Relaxed crystal structures

AcSiSe3 (P21/c), relaxed in r2SCAN+rVV10:
{"group": "P2_1/c", "cell": {"a": 6.92, "b": 8.117, "c": 11.825, "beta": 124.08}, "sites": [["Ac", "4e", 0.2047, 0.1203, 0.249], ["Si", "4e", 0.1364, 0.5989, 0.0651], ["Se", "4e", 0.0836, 0.1887, 0.9391], ["Se", "4e", 0.2959, 0.6868, 0.952], ["Se", "4e", 0.3894, 0.0095, 0.7738]]}

La2SiO4Se (Pbcm), relaxed in r2SCAN+rVV10:
{"group": "Pbcm", "cell": {"a": 6.282, "b": 7.313, "c": 11.171}, "sites": [["La", "4d", 0.1236, 0.4623, 0.25], ["La", "4c", 0.6057, 0.25, 0], ["Se", "4d", 0.5842, 0.5963, 0.25], ["Si", "4c", 0.1101, 0.25, 0], ["O", "8e", 0.265, 0.4218, 0.0327], ["O", "8e", 0.9511, 0.2318, 0.1158]]}

La2SiO4Te (Pbcm), relaxed in r2SCAN+rVV10:
{"group": "Pbcm", "cell": {"a": 6.418, "b": 7.336, "c": 11.337}, "sites": [["La", "4d", 0.111, 0.4584, 0.25], ["La", "4c", 0.6109, 0.25, 0], ["Te", "4d", 0.5998, 0.5667, 0.25], ["Si", "4c", 0.1126, 0.25, 0], ["O", "8e", 0.2647, 0.4194, 0.0358], ["O", "8e", 0.954, 0.2277, 0.1134]]}

Ac2SiO4Te (Pbcm), relaxed in r2SCAN+rVV10:
{"group": "Pbcm", "cell": {"a": 6.605, "b": 7.546, "c": 11.603}, "sites": [["Ac", "4d", 0.1097, 0.4561, 0.25], ["Ac", "4c", 0.6125, 0.25, 0], ["Te", "4d", 0.6016, 0.558, 0.25], ["Si", "4c", 0.1139, 0.25, 0], ["O", "8e", 0.2615, 0.4152, 0.0355], ["O", "8e", 0.9597, 0.2245, 0.1107]]}

Ac4SbSi2O8Br (P21/m), relaxed in r2SCAN+rVV10:
{"group": "P2_1/m", "cell": {"a": 7.471, "b": 11.576, "c": 6.601, "beta": 92.08}, "sites": [["Ac", "2e", 0.4564, 0.25, 0.1357], ["Ac", "2e", 0.9569, 0.25, 0.902], ["Ac", "4f", 0.2391, -0.0005, 0.6145], ["Br", "2e", 0.557, 0.25, 0.6157], ["Sb", "2e", 0.0521, 0.25, 0.4086], ["Si", "4f", 0.2602, -0.0004, 0.1172], ["O", "4f", 0.421, 0.0337, 0.2823], ["O", "4f", 0.9113, 0.0375, 0.7521], ["O", "4f", 0.2399, 0.1108, 0.9612], ["O", "4f", 0.707, 0.1114, 0.032]]}

Ac4Si2AsO8Br (P21/m), relaxed in r2SCAN+rVV10:
{"group": "P2_1/m", "cell": {"a": 7.503, "b": 11.441, "c": 6.509, "beta": 91.27}, "sites": [["Ac", "2e", 0.4532, 0.25, 0.1422], ["Ac", "2e", 0.9645, 0.25, 0.908], ["Ac", "4f", 0.2353, 0.0013, 0.6087], ["Br", "2e", 0.5722, 0.25, 0.6118], ["As", "2e", 0.069, 0.25, 0.4197], ["Si", "4f", 0.2602, -0.002, 0.1129], ["O", "4f", 0.4204, 0.0304, 0.2783], ["O", "4f", 0.9133, 0.0368, 0.7544], ["O", "4f", 0.2417, 0.1117, 0.9586], ["O", "4f", 0.7113, 0.1138, 0.0404]]}

Ac4SbSi2O8Cl (P21/m), relaxed in r2SCAN+rVV10:
{"group": "P2_1/m", "cell": {"a": 7.49, "b": 11.532, "c": 6.567, "beta": 92.42}, "sites": [["Ac", "2e", 0.4565, 0.25, 0.1395], ["Ac", "2e", 0.9581, 0.25, 0.9001], ["Ac", "4f", 0.239, -0.0038, 0.6129], ["Cl", "2e", 0.5795, 0.25, 0.5943], ["Sb", "2e", 0.0623, 0.25, 0.4103], ["Si", "4f", 0.2616, -0.0015, 0.1165], ["O", "4f", 0.4225, 0.0316, 0.2835], ["O", "4f", 0.9105, 0.0376, 0.754], ["O", "4f", 0.2426, 0.11, 0.9593], ["O", "4f", 0.7063, 0.1137, 0.0314]]}

Ac4SbSi2O8F (P21/m), relaxed in r2SCAN:
{"group": "P2_1/m", "cell": {"a": 7.635, "b": 11.413, "c": 6.599, "beta": 92.39}, "sites": [["Ac", "2e", 0.4546, 0.25, 0.136], ["Ac", "2e", 0.9735, 0.25, 0.9088], ["Ac", "4f", 0.2373, -0.0191, 0.6135], ["F", "2e", 0.6398, 0.25, 0.4423], ["Sb", "2e", 0.0951, 0.25, 0.4262], ["Si", "4f", 0.2636, -0.0068, 0.1195], ["O", "4f", 0.4253, 0.0213, 0.2831], ["O", "4f", 0.9061, 0.0418, 0.7505], ["O", "4f", 0.2429, 0.1043, 0.9615], ["O", "4f", 0.7102, 0.1211, 0.0274]]}

Ac4Si2PO8Cl (P21/m), relaxed in r2SCAN+rVV10:
{"group": "P2_1/m", "cell": {"a": 7.506, "b": 11.376, "c": 6.467, "beta": 91.44}, "sites": [["Ac", "2e", 0.4531, 0.25, 0.1541], ["Ac", "2e", 0.9682, 0.25, 0.9053], ["Ac", "4f", 0.2356, 0.0027, 0.6076], ["Cl", "2e", 0.6087, 0.25, 0.5878], ["P", "2e", 0.0953, 0.25, 0.4335], ["Si", "4f", 0.2616, -0.0038, 0.1127], ["O", "4f", 0.4231, 0.026, 0.2793], ["O", "4f", 0.9135, 0.0363, 0.7548], ["O", "4f", 0.2445, 0.1118, 0.9606], ["O", "4f", 0.7129, 0.1161, 0.0418]]}

La4Si2PO8Cl (P21/m), relaxed in r2SCAN:
{"group": "P2_1/m", "cell": {"a": 7.33, "b": 11.191, "c": 6.327, "beta": 90.71}, "sites": [["La", "2e", 0.4531, 0.25, 0.1555], ["La", "2e", 0.9722, 0.25, 0.8898], ["La", "4f", 0.24, 0.0067, 0.6103], ["Cl", "2e", 0.6389, 0.25, 0.5648], ["P", "2e", 0.1316, 0.25, 0.4524], ["Si", "4f", 0.2588, -0.004, 0.1156], ["O", "4f", 0.4263, 0.0248, 0.2808], ["O", "4f", 0.9181, 0.0362, 0.7414], ["O", "4f", 0.2425, 0.1144, 0.963], ["O", "4f", 0.7203, 0.1182, 0.0434]]}

La4Si2PO8Cl (P21/m), relaxed in r2SCAN+rVV10:
{"group": "P2_1/m", "cell": {"a": 7.298, "b": 11.115, "c": 6.293, "beta": 90.94}, "sites": [["La", "2e", 0.4539, 0.25, 0.1559], ["La", "2e", 0.9721, 0.25, 0.8952], ["La", "4f", 0.2382, 0.0048, 0.6075], ["Cl", "2e", 0.6267, 0.25, 0.5765], ["P", "2e", 0.1167, 0.25, 0.4417], ["Si", "4f", 0.2599, -0.0037, 0.1126], ["O", "4f", 0.4267, 0.0255, 0.281], ["O", "4f", 0.9186, 0.0363, 0.7466], ["O", "4f", 0.2455, 0.115, 0.958], ["O", "4f", 0.7191, 0.1187, 0.0468]]}

Y4Si2PO8Cl (P21/m), relaxed in r2SCAN:
{"group": "P2_1/m", "cell": {"a": 6.921, "b": 10.753, "c": 6.037, "beta": 90.49}, "sites": [["Y", "2e", 0.4596, 0.25, 0.16], ["Y", "2e", 0.9815, 0.25, 0.882], ["Y", "4f", 0.2435, 0.0112, 0.6099], ["Cl", "2e", 0.6584, 0.25, 0.5539], ["P", "2e", 0.1499, 0.25, 0.453], ["Si", "4f", 0.2571, -0.0039, 0.1159], ["O", "4f", 0.4356, 0.0234, 0.2865], ["O", "4f", 0.9271, 0.036, 0.7288], ["O", "4f", 0.2481, 0.1197, 0.9574], ["O", "4f", 0.7304, 0.1226, 0.0512]]}

Nd4Si2PO8Cl (P21/m), relaxed in r2SCAN:
{"group": "P2_1/m", "cell": {"a": 7.186, "b": 11.016, "c": 6.228, "beta": 90.67}, "sites": [["Nd", "2e", 0.4552, 0.25, 0.1583], ["Nd", "2e", 0.9755, 0.25, 0.8871], ["Nd", "4f", 0.2412, 0.0074, 0.6106], ["Cl", "2e", 0.6475, 0.25, 0.5604], ["P", "2e", 0.1377, 0.25, 0.4533], ["Si", "4f", 0.2585, -0.004, 0.1155], ["O", "4f", 0.43, 0.0243, 0.2826], ["O", "4f", 0.921, 0.0362, 0.7377], ["O", "4f", 0.2446, 0.1165, 0.9613], ["O", "4f", 0.7238, 0.1197, 0.0465]]}

La4Si2AsO8Cl (P21/m), relaxed in r2SCAN+rVV10:
{"group": "P2_1/m", "cell": {"a": 7.295, "b": 11.117, "c": 6.303, "beta": 91.33}, "sites": [["La", "2e", 0.4539, 0.25, 0.1504], ["La", "2e", 0.9695, 0.25, 0.9003], ["La", "4f", 0.236, -0.0012, 0.6073], ["Cl", "2e", 0.6092, 0.25, 0.5828], ["As", "2e", 0.0915, 0.25, 0.4237], ["Si", "4f", 0.261, -0.003, 0.1119], ["O", "4f", 0.4257, 0.0279, 0.2831], ["O", "4f", 0.9176, 0.0375, 0.7506], ["O", "4f", 0.2469, 0.1141, 0.9534], ["O", "4f", 0.7152, 0.1187, 0.0454]]}

La4Si2PO8Cl (Pnma), relaxed in r2SCAN+rVV10:
{"group": "Pnma", "cell": {"a": 7.298, "b": 11.171, "c": 12.577}, "sites": [["La", "4c", 0.4641, 0.25, 0.808], ["La", "4c", 0.9644, 0.25, 0.1765], ["La", "8d", 0.2424, 0.0077, 0.0541], ["Cl", "4c", 0.6206, 0.25, 0.0303], ["P", "4c", 0.1242, 0.25, 0.9657], ["Si", "8d", 0.2576, 0.9991, 0.807], ["O", "8d", 0.4303, 0.028, 0.8854], ["O", "8d", 0.9154, 0.0334, 0.1164], ["O", "8d", 0.2399, 0.1134, 0.7258], ["O", "8d", 0.2762, 0.8809, 0.7309]]}

La4Si2PO8Cl (P21), relaxed in r2SCAN+rVV10:
{"group": "P2_1", "cell": {"a": 9.732, "b": 8.7, "c": 7.064, "beta": 104.9}, "sites": [["La", "2a", 0.0545, 0.2329, 0.1294], ["La", "2a", 0.9236, 0.8608, 0.3609], ["La", "2a", 0.5423, 0.646, 1.0529], ["La", "2a", 0.458, 0.4219, 0.4628], ["Si", "2a", 0.1875, 0.5821, 0.1942], ["Si", "2a", 0.819, 0.5051, 0.3213], ["O", "2a", 0.1912, 0.4411, 0.351], ["O", "2a", 0.811, 0.6291, 0.1435], ["O", "2a", 0.0991, 0.5031, -0.0177], ["O", "2a", 0.9084, 0.5904, 0.5262], ["O", "2a", 0.3589, 0.6225, 0.236], ["O", "2a", 0.6509, 0.4704, 0.3119], ["O", "2a", 0.0985, 0.7384, 0.2052], ["O", "2a", 0.9047, 0.3481, 0.3045], ["P", "2a", 0.3718, 0.4365, 0.8031], ["Cl", "2a", 0.6512, 0.6372, 0.7032]]}
